Relaxed point defects in Hf3GeO8 (I-42m)

Each is one defect in a periodic cell, named by the atoms that it adds and removes. Nearby atoms may have rearranged, and its site needn't be the most stable one. Unless it was free, the lattice is the bulk crystal's, which may come from another functional.

One interstitial Co atom (CoGe5Hf15O40, charge +3), loosely relaxed in r2SCAN:
61
Lattice="7.4758 2.4919 -5.2211 -2.4919 7.4758 -5.2211 7.4758 2.4919 5.2211" pbc="T T T"
O 3.922 8.972 -8.848
Hf 4.966 7.55 -7.805
Hf 7.51 9.964 -7.83
O 3.469 6.494 -6.871
O 1.516 8.406 -6.908
O 6.512 8.466 -6.899
O 3.922 8.902 -6.219
O 6.073 6.065 -6.133
O 8.89 8.862 -6.117
Hf 7.492 7.464 -5.277
Ge 4.978 4.977 -5.231
Hf 2.449 7.446 -5.245
Ge 9.996 9.947 -5.228
O 8.878 6.024 -4.36
O 6.113 8.912 -4.359
O 6.158 3.955 -4.331
O 3.953 6.085 -4.265
O 11.031 8.839 -4.266
O 8.828 10.974 -4.318
O -1.182 6.102 -4.189
O 8.53 3.431 -3.665
O 3.431 8.473 -3.659
O 3.585 3.469 -3.633
O 1.482 6.4 -3.54
O 6.551 6.542 -3.389
O 8.432 8.386 -3.378
Hf 7.522 4.799 -2.715
Hf 4.789 7.441 -2.687
Hf 10.185 7.477 -2.691
Hf 7.452 10.121 -2.71
Hf 4.986 2.47 -2.571
Hf 2.529 4.882 -2.591
Co 7.488 7.464 -2.031
O 8.875 6.111 -1.81
O 6.098 8.81 -1.812
O 0.982 3.969 -1.682
O 5.978 4.017 -1.698
O 10.958 4.041 -1.697
O 4.021 5.936 -1.647
O 1.431 1.34 -1.048
O 3.573 3.525 -1
O 8.554 3.617 -1.047
O 11.364 6.438 -1.007
O 3.607 8.489 -1.003
O 6.514 6.457 -0.779
O 8.443 8.447 -0.749
Ge 2.479 2.444 -0.059
Ge 7.511 2.507 -0.059
Hf 5.038 4.969 -0.036
Hf 10.012 4.972 -0.035
Hf 4.973 9.953 -0.035
Ge 7.462 7.438 0.444
O 3.554 1.373 0.897
O 6.447 3.593 0.895
O 8.689 6.338 1.026
O 4.085 3.966 1.568
O 8.949 4.03 1.56
O 6.054 6.062 1.652
Hf 4.995 2.47 2.547
Hf 7.469 4.956 2.615
O 6.507 3.407 3.52

One interstitial Co atom (CoGe5Hf15O40, charge +1, atomic moments summing to 2 μB), relaxed in r2SCAN:
61
Lattice="7.4758 2.4919 -5.2211 -2.4919 7.4758 -5.2211 7.4758 2.4919 5.2211" pbc="T T T"
O 3.963 8.958 -8.749
Hf 7.473 9.979 -7.86
Hf 5.101 7.483 -7.803
O 1.468 8.495 -6.95
O 6.52 8.486 -6.84
O 6.065 6.083 -6.154
O 8.872 8.841 -6.235
O 3.912 8.862 -6.146
Ge 9.972 9.955 -5.434
Ge 4.975 4.973 -5.253
Hf 7.456 2.489 -5.207
Hf 2.494 7.468 -5.217
Hf 7.497 7.461 -5.207
Ge 4.993 9.949 -5.218
O 11.093 8.867 -4.454
O 8.856 11.059 -4.464
O 6.025 3.894 -4.272
O 3.908 6.073 -4.33
O 8.93 6.055 -4.269
O -1.098 6.042 -4.246
O 6.083 8.89 -4.249
O 3.464 3.487 -3.582
O 8.436 3.467 -3.564
O 1.503 6.496 -3.574
O 6.521 6.487 -3.559
O 3.485 8.442 -3.576
O 8.504 8.472 -3.529
Co 9.969 9.964 -3.121
Hf 4.967 2.612 -2.595
Hf 2.45 4.974 -2.647
Hf 7.479 4.974 -2.611
Hf 9.987 7.339 -2.592
Hf 4.984 7.445 -2.64
Hf 7.361 9.938 -2.579
O 10.953 4.009 -1.744
O 3.982 5.956 -1.729
O 10.989 8.934 -1.726
O 1 3.958 -1.64
O 6.003 4.013 -1.637
O 8.943 5.947 -1.631
O 5.933 8.943 -1.622
O 3.6 3.555 -0.964
O 11.347 6.4 -0.962
O 3.576 8.593 -1.018
O 1.407 1.38 -0.934
O 8.564 3.551 -0.938
O 6.378 6.403 -0.935
O 8.536 8.572 -0.924
Ge 2.502 2.486 -0.031
Hf 5.001 4.987 -0.002
Hf 9.959 4.962 -0.005
Ge 7.465 7.474 0.004
O 3.574 1.385 0.883
O 8.55 6.402 0.95
O 6.405 3.547 0.95
O 4.017 3.976 1.64
O 8.976 3.995 1.669
O 5.985 5.955 1.669
Hf 5.027 2.483 2.576
Hf 7.479 4.974 2.609
O 6.476 3.505 3.582

One interstitial Co atom (CoGe5Hf15O40, charge -1, atomic moments summing to 1.9 μB), loosely relaxed in r2SCAN:
61
Lattice="7.4758 2.4919 -5.2211 -2.4919 7.4758 -5.2211 7.4758 2.4919 5.2211" pbc="T T T"
O 3.923 8.926 -8.826
Hf 4.913 7.384 -7.908
Hf 7.458 9.904 -7.812
O 1.484 8.43 -6.884
O 6.189 8.55 -6.878
O 3.464 6.513 -6.803
O 8.481 8.713 -6.424
O 6.003 6.063 -6.166
O 3.745 8.987 -6.133
Hf 7.365 7.427 -5.286
Ge 5.004 9.936 -5.295
Ge 9.854 10.467 -5.336
Ge 4.962 4.994 -5.161
Hf 2.471 7.495 -5.217
Co 9.922 8.312 -5.232
O 6.074 3.906 -4.282
O 8.815 5.989 -4.292
O -1.054 6.095 -4.282
O 6.05 8.884 -4.289
O 3.929 6.12 -4.238
O 11.33 8.672 -4.031
O 1.49 6.509 -3.63
O 3.474 8.432 -3.553
O 8.509 8.457 -3.617
O 8.425 3.45 -3.497
O 3.484 3.627 -3.497
O 6.462 6.491 -3.527
Hf 4.949 2.508 -2.572
Hf 2.396 5.04 -2.608
Hf 7.492 4.998 -2.611
Hf 4.968 7.461 -2.567
Hf 10.036 7.496 -2.588
Hf 7.5 9.951 -2.646
O 5.986 4.028 -1.68
O 9.024 5.958 -1.694
O 6.046 8.963 -1.684
O 1.008 3.869 -1.647
O 3.933 5.972 -1.59
O 11.107 3.884 -1.545
O 8.563 8.533 -0.984
O 3.737 8.765 -1.038
O 1.453 1.354 -0.91
O 3.655 3.469 -0.882
O 8.57 3.633 -0.906
O 6.392 6.399 -0.935
O 11.361 6.425 -0.9
Hf 0.056 0.046 0.008
Ge 2.498 2.464 0.038
Ge 7.463 7.501 -0.027
Hf 5.056 4.918 0.075
Hf 9.923 5.09 0.055
O 8.594 6.465 0.912
O 3.513 1.351 1
O 6.429 3.515 0.961
O 11.305 3.89 1.058
O 6.151 5.997 1.648
O 3.989 3.849 1.703
O 8.979 4.002 1.673
Hf 5.077 2.467 2.622
Hf 7.507 4.944 2.616
O 6.488 3.562 3.584

One interstitial Co atom (CoGe5Hf15O40, charge -3, atomic moments summing to 1.9 μB), loosely relaxed in r2SCAN:
61
Lattice="7.4758 2.4919 -5.2211 -2.4919 7.4758 -5.2211 7.4758 2.4919 5.2211" pbc="T T T"
O 3.976 8.955 -8.741
Hf 5 7.421 -7.87
Hf 7.454 10.064 -7.762
O 3.426 6.559 -6.897
O 1.552 8.427 -6.926
O 6.408 8.519 -6.903
O 5.892 6.111 -6.196
O 8.793 8.857 -6.242
O 3.908 8.879 -6.1
Hf 7.446 7.456 -5.271
Ge 5.057 9.964 -5.274
Hf 7.486 2.519 -5.16
Hf 2.398 7.559 -5.238
Ge 4.929 5.042 -5.138
Ge 9.971 10 -5.126
O 7.999 5.529 -4.625
O -1.167 6.017 -4.332
O 3.696 6.047 -4.315
O 6.099 8.928 -4.266
O 5.916 3.868 -4.201
O 11.308 8.839 -4.201
O 8.794 11.129 -4.217
O 6.181 6.511 -3.584
O 1.349 6.575 -3.643
O 8.372 3.39 -3.451
O 3.419 8.447 -3.54
O 8.429 8.37 -3.549
O 3.436 3.489 -3.412
Hf 2.351 5.048 -2.773
Hf 7.425 5.119 -2.745
Hf 10.09 7.531 -2.677
Hf 7.487 9.991 -2.608
Hf 5.016 2.57 -2.511
Hf 4.88 7.52 -2.51
O 9.068 5.946 -1.951
O 0.78 4.064 -1.872
O 3.969 5.891 -1.677
O 5.948 9.005 -1.678
O 6.288 3.944 -1.615
O 11.031 4.01 -1.578
O 6.46 6.425 -1.018
O 8.5 8.623 -0.987
O 1.528 1.313 -0.942
O 11.328 6.434 -0.852
O 3.625 8.59 -0.93
O 4.235 3.311 -0.757
O 8.746 3.553 -0.842
Co 2.815 4.801 -0.349
Hf 5.241 4.908 0.043
Hf 10.017 5.006 0.044
Ge 7.466 7.53 -0.036
Ge 2.343 2.674 0.077
O 8.695 6.504 0.748
O 3.441 1.482 1.039
O 6.559 3.523 1.034
O 6.197 6.004 1.632
O 8.996 4.073 1.717
O 4.273 4.077 1.855
Hf 5.012 2.465 2.684
Hf 7.471 4.885 2.682
O 6.458 3.5 3.699

One interstitial Co atom (CoGe5Hf15O40, charge -2, atomic moments summing to 0.9 μB), loosely relaxed in r2SCAN:
61
Lattice="7.4758 2.4919 -5.2211 -2.4919 7.4758 -5.2211 7.4758 2.4919 5.2211" pbc="T T T"
O 3.927 8.921 -8.848
Hf 4.873 7.4 -7.886
Hf 7.462 9.885 -7.811
O 1.532 8.399 -6.91
O 6.233 8.486 -6.916
O 3.444 6.488 -6.824
O 8.46 8.741 -6.337
O 6.019 6.022 -6.209
O 3.786 8.941 -6.155
Ge 9.862 10.465 -5.379
Hf 7.357 7.409 -5.268
Ge 4.967 4.995 -5.172
Hf 2.478 7.465 -5.197
Co 9.801 8.346 -5.129
O 6.075 3.898 -4.297
O 8.792 5.95 -4.267
O -1.022 6.121 -4.289
O 3.985 6.208 -4.327
O 5.986 8.881 -4.295
O 11.25 8.684 -4.046
O 6.474 6.467 -3.562
O 3.446 8.477 -3.555
O 8.418 3.436 -3.469
O 3.488 3.682 -3.503
O 1.555 6.477 -3.534
O 8.379 8.46 -3.498
Hf 5.011 7.532 -2.662
Hf 4.948 2.515 -2.598
Hf 7.489 5.004 -2.591
Hf 9.977 7.497 -2.612
Hf 7.475 10.012 -2.596
Hf 2.472 5.067 -2.388
O 4.187 5.976 -1.767
O 6.028 3.971 -1.681
O 9.046 5.932 -1.679
O 6.063 8.967 -1.651
O 1 3.857 -1.611
O 11.122 3.873 -1.557
O 6.46 6.378 -0.96
O 3.743 8.781 -1.04
O 1.499 1.342 -0.89
O 3.687 3.384 -0.942
O 8.597 3.597 -0.881
O 11.399 6.4 -0.92
O 8.608 8.506 -0.903
Ge 7.441 2.5 -0.059
Hf 0.08 0.059 0.006
Hf 4.915 4.977 -0.012
Ge 7.468 7.477 -0.002
Ge 2.519 2.475 0.07
Hf 9.92 5.109 0.071
O 6.37 3.554 0.944
O 3.499 1.299 0.991
O 11.324 3.913 1.028
O 8.537 6.401 0.951
O 6.07 6.033 1.611
O 3.911 3.814 1.657
O 8.965 4.019 1.683
Hf 5.064 2.519 2.619
Hf 7.465 5.021 2.569
O 6.539 3.559 3.543

One interstitial Co atom (CoGe5Hf15O40, atomic moments summing to 1 μB), loosely relaxed in r2SCAN:
61
Lattice="7.4758 2.4919 -5.2211 -2.4919 7.4758 -5.2211 7.4758 2.4919 5.2211" pbc="T T T"
O 3.992 8.981 -8.772
Hf 4.898 7.376 -7.895
Hf 7.403 9.883 -7.847
O 1.477 8.439 -6.879
O 6.253 8.484 -6.905
O 3.463 6.481 -6.794
O 8.455 8.898 -6.261
O 6.016 6.037 -6.159
O 3.776 8.949 -6.121
Ge 9.699 10.385 -5.513
Hf 7.343 7.442 -5.272
Ge 4.991 9.938 -5.264
Hf 7.502 2.529 -5.199
Ge 4.957 4.97 -5.181
Hf 2.468 7.48 -5.202
Co 9.921 8.328 -5.214
O 6.068 3.909 -4.267
O -1.034 6.129 -4.285
O 8.925 6.13 -4.329
O 6.039 8.873 -4.278
O 3.91 6.064 -4.229
O 8.841 11.234 -4.222
O 11.319 8.752 -4.08
O 1.499 6.496 -3.562
O 8.511 8.469 -3.589
O 3.496 3.531 -3.526
O 8.458 3.522 -3.545
O 6.478 6.49 -3.533
O 3.483 8.419 -3.538
Hf 4.985 2.477 -2.569
Hf 2.473 4.983 -2.647
Hf 7.462 4.989 -2.599
Hf 4.983 7.461 -2.562
Hf 10.011 7.469 -2.575
Hf 7.492 9.942 -2.629
O 0.969 3.997 -1.687
O 5.991 4.011 -1.657
O 9.017 5.927 -1.696
O 5.999 8.986 -1.671
O 11.11 3.873 -1.579
O 3.933 5.971 -1.591
O 8.553 8.533 -0.965
O 3.664 8.69 -0.982
O 1.409 1.427 -0.912
O 3.627 3.524 -0.91
O 8.574 3.581 -0.924
O 6.393 6.412 -0.935
O 11.36 6.386 -0.907
Ge 2.513 2.481 0.028
Hf 9.914 5.053 0.04
Ge 7.466 7.494 -0.001
Hf 5.066 4.948 0.082
O 8.62 6.452 0.899
O 3.545 1.378 0.981
O 6.423 3.518 0.974
O 4.019 3.909 1.705
O 8.986 4.002 1.678
O 6.155 6.002 1.651
Hf 5.082 2.491 2.59
Hf 7.52 4.958 2.649
O 6.495 3.524 3.585

One interstitial Co atom (CoGe5Hf15O40, charge +2, atomic moments summing to 1 μB), loosely relaxed in r2SCAN:
61
Lattice="7.4758 2.4919 -5.2211 -2.4919 7.4758 -5.2211 7.4758 2.4919 5.2211" pbc="T T T"
O 3.946 8.968 -8.833
Hf 4.966 7.525 -7.816
Hf 7.502 9.955 -7.831
O 3.467 6.482 -6.885
O 1.508 8.426 -6.903
O 6.508 8.453 -6.901
O 3.916 8.881 -6.205
O 6.072 6.068 -6.143
O 8.893 8.859 -6.127
Hf 7.49 7.464 -5.279
Ge 5.004 9.962 -5.263
Ge 4.99 4.975 -5.224
Hf 2.461 7.445 -5.249
Ge 9.985 9.948 -5.219
O 6.143 3.941 -4.314
O 8.896 6.047 -4.335
O 3.942 6.081 -4.275
O 11.042 8.842 -4.277
O 6.093 8.887 -4.335
O 8.843 10.989 -4.304
O -1.154 6.092 -4.209
O 8.525 3.438 -3.649
O 3.563 3.47 -3.617
O 3.441 8.474 -3.641
O 1.496 6.42 -3.546
O 6.53 6.512 -3.452
O 8.453 8.417 -3.443
Hf 7.534 4.825 -2.678
Hf 10.139 7.441 -2.667
Hf 4.835 7.475 -2.666
Hf 7.437 10.094 -2.678
Hf 4.991 2.47 -2.595
Hf 2.53 4.905 -2.601
Co 7.489 7.463 -2.127
O 9.01 5.963 -1.75
O 5.961 8.959 -1.752
O 0.988 3.98 -1.683
O 5.985 3.998 -1.69
O 10.98 3.997 -1.687
O 4.024 5.948 -1.661
O 1.426 1.39 -1.023
O 3.58 3.545 -0.987
O 8.559 3.566 -1.025
O 11.39 6.422 -0.991
O 3.58 8.502 -0.991
O 6.491 6.44 -0.831
O 8.466 8.472 -0.806
Ge 2.493 2.464 -0.041
Hf 5.033 4.974 -0.036
Hf 10 4.974 -0.049
Hf 4.98 9.95 -0.048
Ge 7.467 7.443 0.344
O 3.562 1.378 0.903
O 6.438 3.584 0.9
O 8.663 6.351 1.008
O 4.073 3.964 1.585
O 8.952 4.021 1.577
O 6.036 6.042 1.648
Hf 4.997 2.473 2.572
Hf 7.472 4.966 2.61
O 6.486 3.451 3.532

One interstitial Co atom (CoGe5Hf15O40, charge +4, atomic moments summing to 1 μB), loosely relaxed in r2SCAN:
61
Lattice="7.4758 2.4919 -5.2211 -2.4919 7.4758 -5.2211 7.4758 2.4919 5.2211" pbc="T T T"
O 3.909 8.98 -8.851
Hf 4.956 7.572 -7.804
Hf 7.514 9.972 -7.837
O 3.47 6.499 -6.861
O 1.515 8.393 -6.903
O 6.518 8.466 -6.913
O 3.925 8.91 -6.218
O 6.068 6.067 -6.145
O 8.896 8.857 -6.121
Hf 7.489 7.463 -5.294
Ge 4.977 4.979 -5.234
Hf 2.462 7.46 -5.242
Ge 10.001 9.943 -5.227
O 8.864 6.019 -4.373
O 6.133 8.925 -4.374
O 6.177 3.984 -4.332
O 3.969 6.092 -4.252
O 8.812 10.948 -4.318
O -1.204 6.111 -4.201
O 11.019 8.83 -4.25
O 8.537 3.429 -3.681
O 3.43 8.477 -3.668
O 3.599 3.46 -3.638
O 1.468 6.38 -3.567
O 6.567 6.571 -3.346
O 8.417 8.362 -3.329
Hf 7.532 4.783 -2.716
Hf 4.769 7.44 -2.675
Hf 10.209 7.471 -2.678
Hf 7.435 10.141 -2.718
Hf 4.988 2.468 -2.559
Hf 2.534 4.863 -2.598
Co 7.491 7.466 -1.994
O 8.864 6.125 -1.815
O 6.109 8.798 -1.815
O 0.977 3.968 -1.695
O 5.975 4.024 -1.695
O 10.962 4.038 -1.693
O 4.015 5.928 -1.64
O 1.433 1.334 -1.06
O 8.553 3.626 -1.064
O 3.574 3.514 -0.999
O 11.364 6.443 -1.013
O 3.608 8.48 -1.011
O 6.533 6.473 -0.791
O 8.409 8.425 -0.747
Ge 2.472 2.436 -0.057
Ge 7.52 2.517 -0.063
Hf 5.026 4.951 -0.04
Hf 10.023 4.972 -0.036
Hf 4.957 9.956 -0.033
Ge 7.442 7.419 0.523
O 3.553 1.369 0.9
O 6.451 3.599 0.894
O 8.715 6.341 1.011
O 8.942 4.039 1.546
O 4.095 3.961 1.56
O 6.08 6.096 1.623
Hf 4.997 2.47 2.553
Hf 7.464 4.946 2.611
O 6.506 3.406 3.524
